Relaxed structures from a DFT study of interstitial Mn inside the layer in free-standing monolayer 2H-WSe2

They can include metastable forms and reference structures, such as a clean host or a free molecule. Learned potentials proposed many of the starting structures, and made any amorphous part.

A slab (MnSe72W36, net moment 3 μB), relaxed in HSE06:
109
Lattice="19.7233 0 0 -9.8616 17.0809 0 0 0 19" pbc="T T F"
Se 0.275 2.057 7.658
Se 16.163 2.057 7.659
Se 8.218 15.815 7.658
Se -1.643 4.974 7.773
Se -8.018 16.017 7.772
Se 4.732 16.017 7.773
Se 3.395 1.903 7.914
Se 13.042 1.902 7.914
Se 1.702 4.835 7.914
Se 14.735 4.835 7.914
Se 6.525 13.189 7.914
Se 9.912 13.19 7.914
Se 6.608 1.902 7.989
Se 9.829 1.902 7.989
Se 4.961 4.762 7.993
Se 8.218 4.752 8.015
Se 11.475 4.762 7.993
Se 3.307 7.618 7.989
Se 6.581 7.588 8.015
Se 9.856 7.588 8.015
Se 13.129 7.618 7.989
Se -3.307 7.667 7.955
Se 0.02 7.667 7.955
Se -4.922 10.443 7.987
Se 1.636 10.443 7.987
Se 4.918 10.408 7.989
Se 8.218 10.403 7.993
Se 11.519 10.408 7.989
Se -1.643 10.46 7.984
Se -6.519 13.23 7.955
Se 3.233 13.23 7.955
Se -3.268 13.274 7.984
Se -0.019 13.274 7.984
Se -4.855 16.112 7.955
Se -1.643 16.122 7.987
Se 1.569 16.112 7.955
Mn 18.08 0.949 8.182
W -1.644 3.101 9.353
W -9.641 16.953 9.353
W 6.355 16.954 9.353
W 1.725 2.893 9.518
W 14.712 2.893 9.518
W 8.218 14.14 9.518
W 6.594 0.001 9.648
W 9.843 0.001 9.649
W 4.957 2.844 9.635
W 11.48 2.845 9.635
W -3.28 5.733 9.56
W -0.007 5.732 9.56
W 3.298 5.717 9.635
W 13.138 5.717 9.635
W -4.941 8.556 9.649
W -1.643 8.562 9.631
W 1.654 8.556 9.649
W -6.565 11.37 9.649
W 3.279 11.37 9.649
W 6.56 11.366 9.635
W 9.877 11.366 9.635
W -8.181 14.22 9.56
W -4.912 14.223 9.63
W 1.625 14.223 9.631
W 4.894 14.221 9.56
W -6.544 17.056 9.56
W 3.257 17.056 9.56
W 8.218 2.85 9.671
W 6.58 5.696 9.676
W 9.857 5.696 9.676
W 4.934 8.539 9.671
W 8.218 8.535 9.677
W 11.503 8.539 9.671
W -3.284 11.389 9.656
W -0.003 11.389 9.656
W -1.643 14.23 9.656
Se -0.048 1.869 10.942
Se 16.484 1.87 10.943
Se 8.219 16.188 10.942
Se 3.261 1.886 11.233
Se 13.176 1.886 11.233
Se 1.62 4.727 11.233
Se 14.817 4.727 11.233
Se -1.643 4.759 11.225
Se 6.578 13.314 11.233
Se 9.859 13.314 11.233
Se -8.205 16.125 11.225
Se 4.919 16.125 11.225
Se 6.57 1.893 11.322
Se 9.867 1.893 11.322
Se 4.917 4.736 11.312
Se 8.218 4.743 11.342
Se 11.52 4.736 11.312
Se -3.285 7.581 11.277
Se -0.002 7.581 11.276
Se 3.281 7.589 11.322
Se 6.573 7.592 11.342
Se 9.864 7.592 11.342
Se 13.156 7.589 11.322
Se -4.927 10.44 11.321
Se -1.643 10.434 11.316
Se 1.64 10.44 11.321
Se 4.929 10.445 11.322
Se 11.507 10.445 11.322
Se 8.218 10.454 11.312
Se -6.582 13.292 11.277
Se -3.29 13.287 11.316
Se 0.004 13.287 11.316
Se 3.296 13.292 11.276
Se -4.941 16.135 11.276
Se -1.643 16.128 11.321
Se 1.654 16.135 11.277

A slab (MnSe72W36, charge +2, net moment 1 μB), relaxed in HSE06:
109
Lattice="19.7233 0 0 -9.8616 17.0809 0 0 0 19" pbc="T T F"
Se 0.008 2.065 7.726
Se -6.418 13.201 7.725
Se 6.394 13.178 7.715
Se 3.308 1.921 7.836
Se 6.591 1.903 7.839
Se 9.868 1.901 7.833
Se 13.146 1.898 7.84
Se 16.432 1.909 7.838
Se 8.227 4.743 7.833
Se 11.506 4.741 7.833
Se 14.787 4.748 7.833
Se -1.657 4.78 7.838
Se 1.664 4.782 7.837
Se 4.945 4.752 7.832
Se -3.281 7.59 7.829
Se -0.001 7.595 7.832
Se 3.28 7.587 7.828
Se 6.575 7.579 7.833
Se 9.864 7.584 7.84
Se 13.152 7.579 7.833
Se -4.902 10.402 7.838
Se -1.636 10.428 7.832
Se 1.63 10.426 7.832
Se 4.892 10.389 7.836
Se 8.204 10.424 7.838
Se 11.518 10.425 7.838
Se -3.238 13.277 7.837
Se -0.003 13.274 7.828
Se 3.229 13.27 7.836
Se -4.896 16.131 7.835
Se -1.626 16.135 7.832
Se 1.636 16.133 7.833
Se 4.913 16.122 7.838
Se 9.853 13.302 7.896
Se -8.193 16.14 7.9
Se 8.227 16.11 7.896
W 3.352 0.033 9.5
W 9.867 0.006 9.5
W 16.394 0.019 9.5
W 0.018 0.389 9.5
W 11.505 2.848 9.5
W -1.632 2.877 9.5
W 1.648 2.882 9.5
W 4.943 2.862 9.5
W 8.231 2.85 9.5
W 14.795 2.855 9.5
W 0.003 5.709 9.5
W 3.306 5.709 9.5
W 6.586 5.689 9.5
W 9.866 5.687 9.5
W 13.146 5.688 9.5
W 16.423 5.708 9.5
W -1.642 8.537 9.5
W 1.64 8.534 9.5
W 4.919 8.508 9.5
W 8.21 8.533 9.5
W 11.517 8.533 9.5
W 14.803 8.515 9.5
W 9.861 11.337 9.5
W -6.536 11.375 9.5
W -3.267 11.374 9.5
W -0.003 11.38 9.5
W 3.261 11.368 9.5
W 6.524 11.359 9.5
W -7.86 14.047 9.5
W 7.823 14.005 9.5
W -4.891 14.213 9.5
W -1.616 14.236 9.5
W 1.613 14.234 9.5
W 4.883 14.199 9.5
Mn 9.821 15.149 9.5
W -3.264 17.078 9.5
W 3.279 17.072 9.5
Se 9.853 13.302 11.104
Se -8.193 16.14 11.1
Se 8.227 16.11 11.104
Se 3.308 1.922 11.164
Se 6.591 1.903 11.161
Se 9.868 1.901 11.167
Se 13.146 1.898 11.16
Se 16.432 1.91 11.162
Se 8.227 4.743 11.167
Se 11.506 4.741 11.167
Se 14.787 4.748 11.167
Se -1.657 4.78 11.162
Se 1.664 4.782 11.163
Se 4.946 4.752 11.168
Se -3.281 7.59 11.171
Se -0.001 7.595 11.168
Se 3.28 7.587 11.172
Se 6.575 7.579 11.167
Se 9.864 7.584 11.159
Se 13.152 7.579 11.167
Se -4.902 10.402 11.162
Se -1.636 10.428 11.168
Se 1.63 10.426 11.168
Se 4.892 10.389 11.164
Se 8.204 10.424 11.162
Se 11.518 10.425 11.161
Se -3.238 13.277 11.163
Se -0.003 13.274 11.172
Se 3.229 13.27 11.164
Se -4.896 16.131 11.164
Se -1.626 16.135 11.168
Se 1.636 16.133 11.167
Se 4.913 16.122 11.162
Se 0.008 2.065 11.274
Se -6.418 13.2 11.275
Se 6.394 13.178 11.285

A slab (MnSe72W36, charge -1, net moment 2 μB), relaxed in r2SCAN+rVV10:
109
Lattice="19.7951 0 0 -9.8975 17.143 0 0 0 19" pbc="T T F"
Se -8.2 16.718 7.522
Se -0.043 2.221 7.821
Se 8.181 16.245 7.829
Se 3.332 2.061 7.933
Se 9.871 13.086 7.878
Se -6.504 13.177 7.947
Se 6.48 13.234 7.88
Se -4.929 16.149 7.931
Se 6.603 1.914 8.002
Se 9.895 1.907 8.023
Se 13.186 1.915 8.016
Se 16.475 1.972 7.967
Se 4.963 4.811 8.025
Se 14.835 4.788 8.044
Se -1.679 4.87 8.021
Se 1.66 4.888 8
Se -0.004 7.665 8.043
Se 3.299 7.651 8.04
Se 4.928 10.44 8.025
Se 8.235 10.394 8.039
Se -1.644 10.469 8.047
Se 1.641 10.476 8.031
Se -3.276 13.295 8.022
Se -0.001 13.317 8.009
Se 3.262 13.314 7.995
Se -1.643 16.179 7.992
Se 1.635 16.187 8
Se 4.915 16.185 7.956
Se 8.25 4.761 8.051
Se 11.544 4.758 8.059
Se -3.298 7.634 8.061
Se 6.596 7.603 8.053
Se 9.903 7.587 8.074
Se 13.203 7.592 8.08
Se -4.914 10.41 8.057
Se 11.591 10.391 8.076
Mn 10.225 15.247 8.657
W -0.002 0.371 9.429
W 3.313 0.07 9.476
W 8.085 14.157 9.516
W 16.483 0.025 9.576
W -1.651 2.94 9.638
W 1.621 2.955 9.603
W -4.965 14.239 9.645
W 4.944 14.26 9.621
W -3.315 17.121 9.633
W 8.242 2.843 9.691
W 11.543 2.842 9.699
W 4.95 2.893 9.658
W 14.846 2.866 9.675
W -3.313 5.74 9.72
W 6.596 5.709 9.719
W 9.894 5.689 9.732
W 13.196 5.693 9.734
W -0.002 5.767 9.696
W 3.31 5.754 9.698
W -4.932 8.541 9.746
W 8.235 8.53 9.728
W 11.555 8.522 9.75
W -1.644 8.584 9.727
W 1.65 8.591 9.713
W 4.945 8.565 9.714
W 9.89 11.33 9.7
W -6.528 11.356 9.738
W -3.286 11.404 9.714
W 0.004 11.434 9.701
W 3.291 11.427 9.685
W 6.574 11.418 9.666
W 11.72 13.895 9.695
W -1.635 14.283 9.669
W 1.638 14.285 9.668
W -0.009 17.136 9.672
W 3.297 17.133 9.653
Se -8.301 16.141 10.951
Se 8.342 16.204 11.066
Se 3.259 1.884 11.237
Se -5.039 16.208 11.237
Se 6.568 1.871 11.32
Se 13.211 1.877 11.338
Se 16.52 1.881 11.289
Se 0.007 1.994 11.315
Se 1.655 4.787 11.339
Se 6.57 13.332 11.332
Se 9.82 13.287 11.261
Se -3.293 13.355 11.328
Se 3.306 13.352 11.321
Se -1.678 16.19 11.324
Se 1.654 16.189 11.33
Se 4.994 16.189 11.275
Se 9.887 1.88 11.354
Se 8.235 4.726 11.381
Se 11.544 4.724 11.389
Se 14.854 4.734 11.381
Se -1.649 4.785 11.357
Se 4.935 4.751 11.366
Se -3.279 7.614 11.407
Se 0.01 7.639 11.387
Se 3.296 7.635 11.383
Se 6.583 7.602 11.394
Se 9.885 7.585 11.406
Se 13.206 7.582 11.415
Se -4.899 10.433 11.415
Se 11.553 10.441 11.392
Se -1.632 10.492 11.386
Se 1.656 10.498 11.371
Se 4.945 10.487 11.355
Se 8.222 10.453 11.364
Se 0.003 13.349 11.351
Se -6.465 13.252 11.478

A slab (MnSe72W36, charge -1, net moment 2 μB), relaxed in r2SCAN+rVV10:
109
Lattice="19.7951 0 0 -9.8975 17.143 0 0 0 19" pbc="T T F"
Se 0.001 2.114 7.723
Se -6.415 13.229 7.724
Se 6.416 13.229 7.724
Se 3.303 1.94 7.843
Se 16.494 1.94 7.843
Se 8.219 10.457 7.843
Se 11.577 10.457 7.843
Se 9.898 13.277 7.794
Se -8.197 16.219 7.795
Se -4.916 16.176 7.843
Se 4.918 16.176 7.843
Se 8.199 16.219 7.795
Se 6.601 1.907 7.863
Se 9.898 1.908 7.863
Se 13.195 1.907 7.863
Se -1.662 4.824 7.857
Se 1.664 4.824 7.857
Se 4.955 4.774 7.858
Se 8.251 4.761 7.863
Se 11.545 4.761 7.862
Se 14.841 4.774 7.858
Se -3.288 7.625 7.855
Se 0.001 7.64 7.856
Se 3.289 7.625 7.855
Se 6.592 7.609 7.858
Se 9.898 7.617 7.864
Se 13.204 7.609 7.858
Se -4.901 10.434 7.857
Se 4.902 10.434 7.857
Se -1.631 10.466 7.856
Se 1.632 10.466 7.856
Se -3.238 13.314 7.856
Se 0 13.322 7.855
Se 3.239 13.314 7.857
Se -1.636 16.19 7.858
Se 1.638 16.19 7.858
Mn 9.898 15.238 9.163
W 3.345 0.027 9.486
W 9.898 0.004 9.528
W 16.452 0.026 9.486
W 0.001 0.394 9.473
W -1.627 2.918 9.508
W 1.628 2.919 9.508
W 4.946 2.873 9.519
W 8.25 2.859 9.527
W 11.546 2.859 9.527
W 14.851 2.873 9.519
W -3.311 5.741 9.527
W 3.312 5.741 9.527
W 6.602 5.713 9.528
W 9.898 5.713 9.527
W 13.194 5.713 9.528
W 0.001 5.754 9.526
W -4.931 8.547 9.527
W 4.933 8.547 9.527
W -1.644 8.575 9.531
W 1.645 8.575 9.532
W 8.233 8.568 9.519
W 11.563 8.568 9.519
W -6.533 11.418 9.509
W -3.264 11.409 9.526
W 0.001 11.423 9.531
W 3.265 11.409 9.526
W 6.534 11.417 9.509
W 9.898 11.378 9.486
W -7.905 14.089 9.473
W 7.907 14.089 9.473
W -4.905 14.237 9.508
W 4.906 14.236 9.508
W -1.62 14.284 9.527
W 1.621 14.284 9.527
W -3.287 17.133 9.519
W 3.288 17.133 9.519
Se 9.898 13.356 11.027
Se -8.266 16.18 11.027
Se 8.267 16.18 11.027
Se 3.291 1.909 11.17
Se 6.592 1.901 11.181
Se 9.898 1.908 11.194
Se 13.205 1.901 11.181
Se 16.505 1.909 11.17
Se -1.659 4.804 11.186
Se 1.66 4.804 11.186
Se 4.952 4.765 11.193
Se 8.251 4.761 11.194
Se 11.545 4.761 11.194
Se 14.844 4.765 11.193
Se -3.292 7.623 11.204
Se 0 7.633 11.204
Se 3.293 7.623 11.204
Se 6.598 7.616 11.193
Se 9.898 7.628 11.181
Se 13.198 7.616 11.193
Se -4.917 10.447 11.186
Se 4.918 10.446 11.187
Se -1.637 10.47 11.204
Se 1.638 10.47 11.204
Se 8.24 10.482 11.17
Se 11.556 10.482 11.17
Se -3.257 13.322 11.186
Se 0 13.326 11.204
Se 3.257 13.322 11.187
Se -4.949 16.182 11.17
Se -1.645 16.193 11.193
Se 1.647 16.193 11.193
Se 4.95 16.182 11.17
Se 0.001 2.067 11.277
Se -6.456 13.253 11.277
Se 6.457 13.253 11.277

A slab (MnSe72W36, charge -1, net moment 4 μB), relaxed in r2SCAN+rVV10:
109
Lattice="19.7951 0 0 -9.8975 17.143 0 0 0 19" pbc="T T F"
Se 0.001 2.128 7.713
Se -6.419 13.219 7.719
Se 6.42 13.218 7.719
Se 3.308 1.944 7.85
Se 16.489 1.945 7.85
Se 9.897 13.262 7.813
Se -8.195 16.234 7.81
Se -4.914 16.171 7.85
Se 4.916 16.171 7.85
Se 8.196 16.233 7.81
Se 6.603 1.902 7.865
Se 9.899 1.903 7.872
Se 13.194 1.902 7.865
Se -1.666 4.827 7.867
Se 1.668 4.827 7.866
Se 4.958 4.773 7.865
Se 8.251 4.757 7.87
Se 11.546 4.757 7.871
Se 14.839 4.773 7.865
Se -3.29 7.626 7.862
Se 0.001 7.638 7.867
Se 3.292 7.626 7.862
Se 6.593 7.605 7.865
Se 9.899 7.608 7.87
Se 13.204 7.605 7.865
Se -4.902 10.43 7.862
Se 4.904 10.43 7.862
Se 8.222 10.446 7.851
Se 11.575 10.446 7.851
Se -1.633 10.466 7.865
Se 1.634 10.466 7.865
Se -3.239 13.313 7.862
Se 0.001 13.319 7.861
Se 3.241 13.313 7.863
Se -1.636 16.185 7.865
Se 1.638 16.185 7.865
Mn 9.898 15.245 9.196
W 3.345 0.029 9.491
W 16.451 0.029 9.491
W 0 0.423 9.467
W -1.622 2.918 9.514
W 1.625 2.918 9.514
W 4.956 2.872 9.524
W 8.245 2.853 9.533
W 11.552 2.853 9.533
W 14.841 2.872 9.524
W -3.317 5.743 9.535
W 3.319 5.743 9.535
W 6.603 5.71 9.535
W 9.898 5.707 9.535
W 13.194 5.711 9.535
W 0.001 5.751 9.533
W -4.934 8.547 9.534
W 4.936 8.547 9.534
W -1.646 8.574 9.539
W 1.648 8.574 9.539
W 8.237 8.559 9.527
W 11.56 8.559 9.527
W -6.539 11.411 9.512
W -3.268 11.41 9.532
W 0.001 11.423 9.538
W 3.269 11.41 9.532
W 6.54 11.411 9.512
W 9.898 11.367 9.494
W -7.89 14.091 9.472
W 7.89 14.091 9.472
W -4.915 14.223 9.512
W 4.917 14.222 9.513
W -1.62 14.279 9.533
W 1.62 14.279 9.533
W -3.286 17.132 9.523
W 0.001 17.14 9.534
W 3.287 17.132 9.523
Se 9.898 13.351 11.033
Se -8.263 16.191 11.036
Se 8.264 16.191 11.037
Se 3.294 1.913 11.169
Se 6.593 1.896 11.189
Se 9.899 1.903 11.196
Se 13.204 1.895 11.189
Se 16.504 1.913 11.169
Se -1.663 4.805 11.191
Se 1.665 4.805 11.191
Se 4.955 4.762 11.2
Se 8.251 4.755 11.2
Se 11.546 4.755 11.2
Se 14.842 4.762 11.2
Se -3.294 7.624 11.211
Se 0.001 7.632 11.209
Se 3.296 7.624 11.211
Se 6.599 7.612 11.201
Se 9.899 7.618 11.19
Se 13.198 7.612 11.201
Se -4.92 10.445 11.192
Se 4.921 10.444 11.192
Se -1.639 10.47 11.209
Se 1.64 10.47 11.209
Se 8.241 10.475 11.174
Se 11.556 10.476 11.174
Se -3.259 13.321 11.191
Se 0 13.324 11.21
Se 3.26 13.321 11.191
Se -4.947 16.174 11.17
Se -1.646 16.188 11.197
Se 1.648 16.188 11.197
Se 4.949 16.174 11.17
Se 0.001 2.073 11.287
Se -6.465 13.246 11.282
Se 6.466 13.245 11.282

A slab (MnSe72W36, charge -1, net moment 4 μB), relaxed in r2SCAN+rVV10:
109
Lattice="19.7951 0 0 -9.8975 17.143 0 0 0 19" pbc="T T F"
Se 9.898 13.058 7.683
Se -8.016 16.344 7.67
Se 8.017 16.344 7.67
Se 0.001 2.13 7.764
Se -6.411 13.216 7.761
Se 6.412 13.215 7.761
Se 3.347 1.987 7.912
Se 16.45 1.986 7.912
Se 8.203 10.394 7.916
Se 11.593 10.394 7.916
Se -4.859 16.185 7.91
Se 4.86 16.185 7.911
Se 6.622 1.915 7.975
Se 9.898 1.908 8
Se 13.174 1.915 7.975
Se -1.669 4.831 7.956
Se 1.67 4.831 7.956
Se 4.966 4.785 7.979
Se 8.253 4.757 8
Se 11.543 4.757 8
Se 14.83 4.785 7.979
Se -3.291 7.623 7.976
Se 0.001 7.638 7.977
Se 3.292 7.623 7.976
Se 6.587 7.592 7.979
Se 9.898 7.589 7.982
Se 13.209 7.592 7.979
Se -4.897 10.423 7.951
Se 4.898 10.423 7.951
Se -1.631 10.463 7.974
Se 1.632 10.463 7.974
Se -3.232 13.31 7.95
Se 0.001 13.318 7.971
Se 3.233 13.311 7.95
Se -1.623 16.188 7.977
Se 1.624 16.188 7.977
Mn 9.898 15.245 8.319
W 0.001 0.293 9.39
W -7.986 14.155 9.396
W 7.988 14.155 9.396
W 3.368 0.043 9.522
W 16.428 0.043 9.522
W 9.898 11.345 9.526
W -1.632 2.891 9.567
W 1.633 2.891 9.567
W 4.963 2.875 9.626
W 14.833 2.875 9.626
W -3.312 5.734 9.643
W 0.001 5.737 9.63
W 3.313 5.734 9.643
W -4.938 8.553 9.642
W 4.939 8.553 9.642
W 8.236 8.551 9.63
W 11.56 8.551 9.63
W -6.557 11.422 9.564
W -3.277 11.414 9.626
W 0.001 11.423 9.648
W 3.278 11.414 9.626
W 6.558 11.422 9.564
W -4.933 14.241 9.562
W 4.934 14.241 9.562
W -1.627 14.278 9.639
W 1.628 14.278 9.639
W -3.279 17.139 9.624
W 3.28 17.139 9.624
W 8.247 2.856 9.662
W 11.549 2.856 9.662
W 6.602 5.712 9.66
W 9.898 5.708 9.664
W 13.194 5.712 9.66
W -1.647 8.572 9.65
W 1.649 8.572 9.65
W 0.001 17.14 9.656
Se 9.898 13.4 10.958
Se -8.293 16.172 10.973
Se 8.294 16.172 10.973
Se 3.28 1.888 11.236
Se 16.516 1.888 11.236
Se 8.251 10.504 11.237
Se 11.545 10.504 11.237
Se -4.973 16.174 11.233
Se 4.975 16.174 11.233
Se 0.001 1.945 11.266
Se 6.585 1.891 11.305
Se 9.898 1.9 11.326
Se 13.212 1.891 11.305
Se -1.651 4.756 11.277
Se 1.652 4.756 11.277
Se 4.945 4.757 11.314
Se 8.247 4.759 11.33
Se 11.549 4.758 11.33
Se 14.851 4.757 11.314
Se -3.295 7.621 11.32
Se 0.001 7.617 11.314
Se 3.297 7.622 11.32
Se 6.598 7.624 11.317
Se 9.898 7.632 11.307
Se 13.198 7.624 11.317
Se -4.951 10.478 11.276
Se -1.65 10.476 11.313
Se 1.651 10.476 11.313
Se 4.952 10.478 11.276
Se -6.568 13.309 11.264
Se -3.304 13.333 11.273
Se 0.001 13.326 11.317
Se 3.305 13.333 11.273
Se 6.569 13.308 11.264
Se -1.656 16.182 11.309
Se 1.657 16.182 11.309

A slab (MnSe72W36, charge -1, net moment 2 μB), relaxed in r2SCAN+rVV10:
109
Lattice="19.7951 0 0 -9.8975 17.143 0 0 0 19" pbc="T T F"
Se 16.416 2.349 7.54
Se 0.084 2.356 7.534
Se -1.648 5.14 7.789
Se 3.325 1.878 7.938
Se 13.174 1.878 7.939
Se 1.693 4.907 7.942
Se 14.807 4.904 7.943
Se 8.249 15.839 7.861
Se 6.608 1.896 8.011
Se 9.891 1.896 8.012
Se 4.96 4.776 8.027
Se 8.249 4.763 8.048
Se 11.539 4.775 8.027
Se -3.324 7.769 8.019
Se 0.027 7.769 8.018
Se -8.23 16.071 7.996
Se 4.933 16.072 7.997
Se -4.945 16.16 8.032
Se -1.648 16.177 8.029
Se 1.649 16.161 8.032
Se 6.603 7.614 8.095
Se 9.896 7.614 8.095
Se 3.318 7.669 8.061
Se 13.181 7.668 8.061
Se 4.947 10.448 8.115
Se 8.249 10.426 8.122
Se 11.552 10.448 8.115
Se -4.955 10.515 8.086
Se -1.648 10.544 8.07
Se 1.659 10.515 8.086
Se 6.568 13.212 8.114
Se 9.931 13.212 8.114
Se -6.589 13.289 8.081
Se -3.299 13.34 8.07
Se 0.003 13.341 8.071
Se 3.293 13.29 8.081
Mn 18.154 0.983 8.296
W -1.648 3.23 9.321
W 1.659 2.916 9.495
W 14.841 2.914 9.498
W -3.285 5.82 9.604
W -0.011 5.821 9.604
W -6.632 17.129 9.647
W 3.335 17.129 9.647
W 6.602 0 9.684
W 9.897 0 9.684
W 4.932 2.839 9.652
W 8.249 2.846 9.689
W 11.567 2.84 9.653
W 3.3 5.742 9.683
W 6.598 5.69 9.723
W 9.901 5.69 9.724
W 13.199 5.741 9.683
W -4.96 8.611 9.735
W -1.648 8.636 9.711
W 1.664 8.611 9.735
W -4.952 14.278 9.731
W -1.648 14.301 9.726
W 1.656 14.278 9.731
W 6.634 16.806 9.657
W 9.866 16.802 9.659
W 4.946 8.549 9.767
W 8.249 8.532 9.779
W 11.553 8.549 9.767
W -6.592 11.418 9.774
W 3.295 11.418 9.774
W 6.594 11.353 9.794
W 9.904 11.353 9.794
W -3.297 11.456 9.751
W 0.001 11.456 9.751
W -8.215 14.232 9.755
W 4.919 14.232 9.755
W 8.249 14.161 9.75
Se -0.113 1.882 10.925
Se 16.614 1.883 10.928
Se 3.201 1.927 11.256
Se 6.573 1.904 11.339
Se 9.926 1.904 11.339
Se 13.297 1.926 11.257
Se 1.599 4.735 11.251
Se 4.917 4.722 11.347
Se 11.582 4.722 11.347
Se 14.9 4.734 11.252
Se -1.648 4.819 11.259
Se -4.974 16.229 11.338
Se 1.677 16.228 11.339
Se 8.249 4.723 11.379
Se -3.292 7.637 11.358
Se -0.004 7.637 11.358
Se 3.278 7.591 11.404
Se 6.589 7.563 11.424
Se 9.909 7.563 11.424
Se 13.22 7.59 11.404
Se -4.932 10.484 11.428
Se -1.648 10.501 11.413
Se 1.635 10.484 11.428
Se -6.573 13.325 11.432
Se 3.277 13.326 11.432
Se 6.576 13.273 11.432
Se 9.922 13.272 11.432
Se -3.295 13.366 11.406
Se -0.002 13.366 11.406
Se 8.248 16.043 11.417
Se -8.206 16.176 11.407
Se -1.648 16.219 11.366
Se 4.91 16.177 11.406
Se 4.928 10.434 11.451
Se 8.249 10.414 11.466
Se 11.571 10.433 11.451

A slab (MnSe72W36, charge -1, net moment 4 μB), relaxed in HSE06:
109
Lattice="19.7233 0 0 -9.8616 17.0809 0 0 0 19" pbc="T T F"
Se 0.001 2.167 7.726
Se 9.86 13.125 7.745
Se -6.363 13.156 7.726
Se 6.363 13.155 7.726
Se -8.094 16.238 7.745
Se 8.094 16.237 7.745
Se 6.587 1.903 7.916
Se 9.862 1.9 7.928
Se 13.138 1.903 7.916
Se 3.312 1.966 7.874
Se 16.413 1.967 7.874
Se 8.221 4.742 7.928
Se 11.503 4.742 7.928
Se -1.663 4.831 7.906
Se 1.664 4.831 7.906
Se 4.943 4.768 7.917
Se 14.781 4.768 7.917
Se -3.277 7.603 7.918
Se 0 7.619 7.92
Se 3.278 7.603 7.918
Se 6.564 7.574 7.917
Se 9.862 7.575 7.921
Se 13.16 7.574 7.917
Se -4.874 10.386 7.904
Se -1.623 10.428 7.918
Se 1.624 10.428 7.918
Se 4.874 10.386 7.904
Se 8.18 10.387 7.878
Se 11.544 10.387 7.877
Se -3.212 13.261 7.902
Se 0 13.271 7.916
Se 3.212 13.26 7.902
Se -4.87 16.115 7.876
Se -1.623 16.129 7.915
Se 1.623 16.129 7.915
Se 4.87 16.114 7.876
Mn 9.861 15.188 8.877
W -0.001 0.411 9.422
W -7.862 14.054 9.435
W 7.86 14.055 9.434
W 3.342 0.041 9.494
W 16.381 0.042 9.493
W -1.623 2.92 9.532
W 1.625 2.919 9.532
W 9.862 11.315 9.499
W -6.516 11.372 9.53
W 6.516 11.37 9.53
W -4.891 14.168 9.531
W 4.891 14.167 9.531
W 9.862 0 9.586
W 8.218 2.847 9.587
W 11.506 2.847 9.587
W 4.938 2.869 9.565
W 14.785 2.87 9.565
W -3.304 5.725 9.583
W 0 5.736 9.577
W 3.304 5.725 9.584
W 6.579 5.694 9.589
W 9.862 5.688 9.589
W 13.145 5.694 9.589
W -4.918 8.52 9.583
W -1.64 8.547 9.591
W 1.64 8.546 9.591
W 4.918 8.519 9.583
W 8.203 8.529 9.569
W 11.521 8.53 9.569
W -3.255 11.372 9.575
W 0 11.382 9.59
W 3.255 11.371 9.575
W -1.616 14.231 9.581
W 1.615 14.231 9.581
W -3.269 17.072 9.564
W 3.27 17.072 9.564
Se 9.861 13.336 10.966
Se -8.254 16.129 10.977
Se 8.253 16.129 10.977
Se 3.273 1.899 11.188
Se 6.563 1.889 11.231
Se 9.862 1.897 11.248
Se 13.161 1.889 11.231
Se 16.451 1.899 11.187
Se 4.934 4.746 11.246
Se 14.79 4.746 11.246
Se -1.653 4.778 11.228
Se 1.654 4.778 11.228
Se 6.576 7.592 11.248
Se 9.862 7.601 11.233
Se 13.148 7.592 11.248
Se -4.913 10.422 11.226
Se 4.913 10.421 11.226
Se 8.216 10.455 11.193
Se 11.508 10.456 11.193
Se -3.26 13.278 11.227
Se 3.26 13.278 11.227
Se -4.944 16.115 11.186
Se -1.645 16.132 11.243
Se 1.645 16.132 11.243
Se 4.944 16.115 11.186
Se 0.001 2.033 11.269
Se 8.22 4.741 11.252
Se 11.505 4.741 11.252
Se -3.284 7.599 11.258
Se 0 7.604 11.257
Se 3.284 7.599 11.258
Se -1.637 10.437 11.256
Se 1.637 10.437 11.256
Se -6.471 13.219 11.274
Se 6.471 13.218 11.274
Se 0 13.28 11.256
